Relaxed structures: Cc Ga2Se3(010) on Pnma CaTiO3(001)

2 cells of Ga2Se3(010) on 2 of CaTiO3(001), with [101] along [010]; the film is strained by +0.5% and −2.0% in the plane and +0.3% along its normal. The learned potential PET-MAD placed the film on the substrate, for up to three pairs of terminations. DFT then relaxed up to 6 Å on each side of the interface, with the rest of the substrate held and the rest of the film rigid, and the same atoms of each slab alone.

The interface (28 Ca, 32 Ga, 84 O, 48 Se and 28 Ti atoms), relaxed in r2SCAN+rVV10:
220
Lattice="0 7.62 0 -10.8882 0 0 0 0 56" pbc="T T F"
O -9.116 0.066 7.351
O -3.672 0.066 7.351
O -9.116 3.748 7.351
O -3.672 3.748 7.351
O -5.629 5.718 7.825
O -0.185 5.718 7.825
Ca -8.003 5.718 8.05
Ca -2.559 5.718 8.05
Ca -7.963 1.909 8.261
O -5.611 1.907 8.289
Ca -2.519 1.909 8.261
O -0.167 1.907 8.289
Ti -10.605 3.86 8.278
Ti -5.161 3.86 8.278
Ti -10.604 7.574 8.277
Ti -5.16 7.574 8.277
O -7.079 4.017 9.358
O -1.635 4.017 9.358
O -7.079 7.417 9.359
O -1.635 7.417 9.359
O -9.838 4.062 9.906
O -4.394 4.062 9.906
O -9.837 7.368 9.904
O -4.393 7.368 9.904
O -8.315 1.905 10.536
O -2.871 1.905 10.536
Ti -8.095 0.005 10.912
Ti -2.651 0.005 10.912
Ti -8.095 3.811 10.913
Ti -2.651 3.811 10.913
Ca -5.654 5.717 10.929
Ca -0.21 5.717 10.929
Ca -10.644 1.906 10.987
Ca -5.2 1.906 10.987
O -8.051 5.715 11.327
O -2.607 5.715 11.327
O -6.59 0.312 12.061
O -1.146 0.312 12.061
O -6.591 3.498 12.061
O -1.147 3.498 12.061
O -9.309 0.304 12.498
O -3.865 0.304 12.498
O -9.309 3.506 12.498
O -3.865 3.506 12.498
O -10.789 5.715 13.211
O -5.345 5.715 13.211
Ti -5.444 0 13.619
Ti 0 0 13.619
Ca -7.941 1.905 13.576
Ca -2.497 1.905 13.576
Ti -5.444 3.81 13.619
Ti 0 3.81 13.619
Ca -8.391 5.715 13.663
Ca -2.947 5.715 13.663
O -5.543 1.905 14.028
O -0.099 1.905 14.028
O -7.024 4.114 14.742
O -1.579 4.114 14.742
O -7.024 7.316 14.742
O -1.579 7.316 14.742
O -9.746 4.114 15.179
O -4.302 4.114 15.179
O -9.746 7.316 15.179
O -4.302 7.316 15.179
O -8.265 1.905 15.893
O -2.821 1.905 15.893
Ti -8.166 0 16.301
Ti -2.722 0 16.301
Ca -10.663 1.905 16.345
Ca -5.219 1.905 16.345
Ti -8.166 3.81 16.301
Ti -2.722 3.81 16.301
Ca -5.669 5.715 16.257
Ca -0.225 5.715 16.257
O -8.067 5.715 16.709
O -2.623 5.715 16.709
O -6.587 0.304 17.423
O -1.143 0.304 17.423
O -6.587 3.506 17.423
O -1.143 3.506 17.423
O -9.309 0.304 17.86
O -3.865 0.304 17.86
O -9.309 3.506 17.86
O -3.865 3.506 17.86
O -10.789 5.715 18.574
O -5.345 5.715 18.574
Ca -7.941 1.905 18.938
Ca -2.497 1.905 18.938
Ti -5.444 0 18.982
Ti 0 0 18.982
Ti -5.444 3.81 18.982
Ti 0 3.81 18.982
Ca -8.391 5.715 19.026
Ca -2.947 5.715 19.026
O -5.543 1.905 19.39
O -0.099 1.905 19.39
O -7.031 4.11 20.059
O -1.572 4.115 20.065
O -7.016 7.315 20.072
O -1.587 7.319 20.053
O -9.716 4.089 20.563
O -4.289 4.074 20.575
O -4.274 7.347 20.561
O -9.731 7.351 20.576
O -8.234 1.906 21.299
O -2.77 1.904 21.298
Ca -5.687 5.716 21.533
Ca -0.241 5.714 21.531
Ti -2.71 0.001 21.658
Ca -10.654 1.883 21.67
Ca -5.187 1.927 21.664
Ti -8.156 3.802 21.661
Ti -2.76 3.832 21.708
Ti -8.209 7.597 21.713
O -8.057 5.712 22.044
O -2.624 5.717 22.029
O -0.959 0.11 22.556
O -6.401 0.151 22.594
O -6.403 3.67 22.565
O -0.952 3.696 22.581
O -9.022 0.239 23.397
O -3.644 0.267 23.357
O -9.092 3.543 23.368
O -3.571 3.567 23.39
O -5.17 5.735 23.921
O -10.621 5.696 23.96
Ti -5.421 0.027 24.072
Ti -10.871 3.781 24.072
Ti -5.567 3.831 24.195
Ti -0.133 7.607 24.194
O -5.481 1.918 24.317
O -0.083 1.893 24.253
Ca -8.219 5.746 24.433
Ca -2.752 5.673 24.425
Ca -7.932 1.917 24.718
Ca -2.529 1.883 24.734
O -6.979 3.988 25.208
O -1.54 7.445 25.212
O -1.29 3.908 25.499
O -6.731 7.466 25.489
Se -9.866 1.774 26.994
Se -4.401 5.459 26.965
Se -4.425 1.833 27.088
Ga -0.326 3.792 27.105
Se -9.851 5.765 27.06
Ga -5.77 7.419 27.1
Se -7.043 3.663 28.892
Se -1.593 7.46 28.893
Ga -3.078 1.742 29.026
Ga -8.65 1.801 29.038
Ga -8.51 5.587 29.004
Ga -3.187 5.579 29.013
Se -1.623 3.699 29.144
Se -7.067 7.527 29.139
Ga -5.696 3.814 30.941
Ga -0.248 7.601 30.942
Se -4.49 1.666 31.01
Se -9.852 1.92 31.044
Se -9.924 5.461 30.994
Se -4.416 5.757 31.004
Se -7.134 0.015 32.877
Ga -2.971 1.879 32.92
Se -7.211 3.56 32.857
Se -1.69 3.825 32.877
Ga -8.415 5.689 32.92
Se -1.767 7.37 32.857
Se -9.778 1.761 34.747
Se -4.334 5.571 34.747
Ga -0.403 3.664 34.826
Ga -5.848 7.474 34.826
Ga -5.85 3.661 34.888
Ga -0.406 7.471 34.888
Se -4.331 1.763 34.967
Se -9.775 5.573 34.967
Se -1.694 0.014 36.836
Ga -8.418 1.878 36.793
Se -7.138 3.824 36.836
Ga -2.974 5.688 36.793
Se -1.764 3.562 36.856
Se -7.208 7.372 36.856
Se -9.933 1.655 38.706
Se -4.412 1.92 38.726
Se -4.489 5.465 38.706
Se -9.856 5.73 38.726
Ga -0.249 3.784 38.769
Ga -5.693 7.594 38.769
Se -7.056 3.666 40.595
Se -1.612 7.476 40.595
Ga -8.572 1.756 40.737
Ga -3.125 1.759 40.674
Ga -8.569 5.569 40.674
Ga -3.128 5.566 40.737
Se -1.609 3.668 40.816
Se -7.053 7.478 40.816
Ga -5.696 3.783 42.642
Ga -0.252 7.593 42.642
Se -4.486 1.657 42.704
Se -9.86 1.919 42.684
Se -9.93 5.467 42.704
Se -4.416 5.729 42.684
Se -7.215 3.565 44.548
Se -1.771 7.375 44.548
Se -7.113 0.001 44.567
Ga -2.984 1.891 44.637
Se -1.669 3.811 44.567
Ga -8.428 5.701 44.637
Se -9.799 1.757 46.355
Se -4.355 5.567 46.355
Ga -5.82 3.649 46.561
Ga -0.466 3.64 46.582
Ga -5.91 7.45 46.582
Ga -0.376 7.459 46.561
Se -4.344 1.739 46.671
Se -9.788 5.549 46.671
Ga -8.08 1.723 48.036
Ga -2.636 5.533 48.036
Se -7.172 3.8 48.496
Se -1.728 7.61 48.496
Se -1.64 3.554 48.653
Se -7.084 7.364 48.653

The strained slab of Cc Ga2Se3(010) alone (32 Ga and 48 Se atoms), relaxed in r2SCAN+rVV10:
80
Lattice="0 7.62 0 -10.8882 0 0 0 0 35.84" pbc="T T F"
Se -9.802 1.649 7.048
Se -4.359 5.46 7.048
Se -4.449 1.897 7.204
Se -9.892 5.706 7.205
Ga -10.798 3.629 7.664
Ga -5.356 7.439 7.664
Se -7.062 3.644 9.03
Se -1.619 7.455 9.031
Ga -8.63 1.736 9.121
Ga -3.095 1.747 9.138
Ga -3.187 5.547 9.121
Ga -8.537 5.555 9.138
Se -1.629 3.667 9.345
Se -7.073 7.476 9.345
Se -9.832 1.906 11.137
Ga -5.704 3.798 11.066
Se -4.389 5.718 11.137
Ga -0.259 7.607 11.066
Se -4.487 1.665 11.152
Se -9.93 5.474 11.151
Se -7.131 0.018 13.017
Se -7.208 3.563 12.996
Se -1.687 3.828 13.017
Se -1.764 7.373 12.996
Ga -2.968 1.881 13.06
Ga -8.412 5.691 13.06
Se -9.775 1.763 14.886
Se -4.331 5.573 14.886
Ga -5.848 3.664 15.027
Ga -0.401 3.666 14.965
Ga -5.845 7.476 14.965
Ga -0.403 7.474 15.027
Se -4.328 1.766 15.107
Se -9.772 5.576 15.107
Ga -8.415 1.881 16.933
Ga -2.971 5.691 16.933
Se -1.691 0.017 16.975
Se -1.761 3.565 16.995
Se -7.135 3.827 16.975
Se -7.205 7.375 16.995
Se -9.93 1.658 18.845
Se -4.486 5.468 18.845
Se -4.409 1.923 18.865
Ga -0.246 3.787 18.908
Se -9.854 5.733 18.865
Ga -5.69 7.596 18.908
Se -7.053 3.668 20.735
Se -1.609 7.478 20.735
Ga -3.122 1.761 20.814
Ga -8.567 5.571 20.814
Ga -8.57 1.759 20.876
Ga -3.125 5.569 20.876
Se -1.606 3.671 20.956
Se -7.05 7.481 20.956
Se -4.483 1.66 22.844
Se -9.857 1.922 22.824
Ga -5.693 3.786 22.781
Se -9.927 5.47 22.844
Se -4.413 5.732 22.824
Ga -0.249 7.596 22.781
Se -7.11 0.003 24.707
Se -7.212 3.568 24.688
Se -1.666 3.813 24.707
Se -1.768 7.378 24.688
Ga -2.981 1.894 24.776
Ga -8.425 5.704 24.776
Se -9.796 1.76 26.494
Se -4.352 5.57 26.494
Ga -0.463 3.643 26.722
Ga -5.817 3.652 26.701
Ga -5.907 7.453 26.722
Ga -0.373 7.462 26.701
Se -4.341 1.742 26.811
Se -9.785 5.552 26.811
Ga -8.077 1.726 28.175
Ga -2.633 5.536 28.175
Se -7.169 3.803 28.635
Se -1.725 7.613 28.635
Se -1.637 3.557 28.792
Se -7.081 7.367 28.792
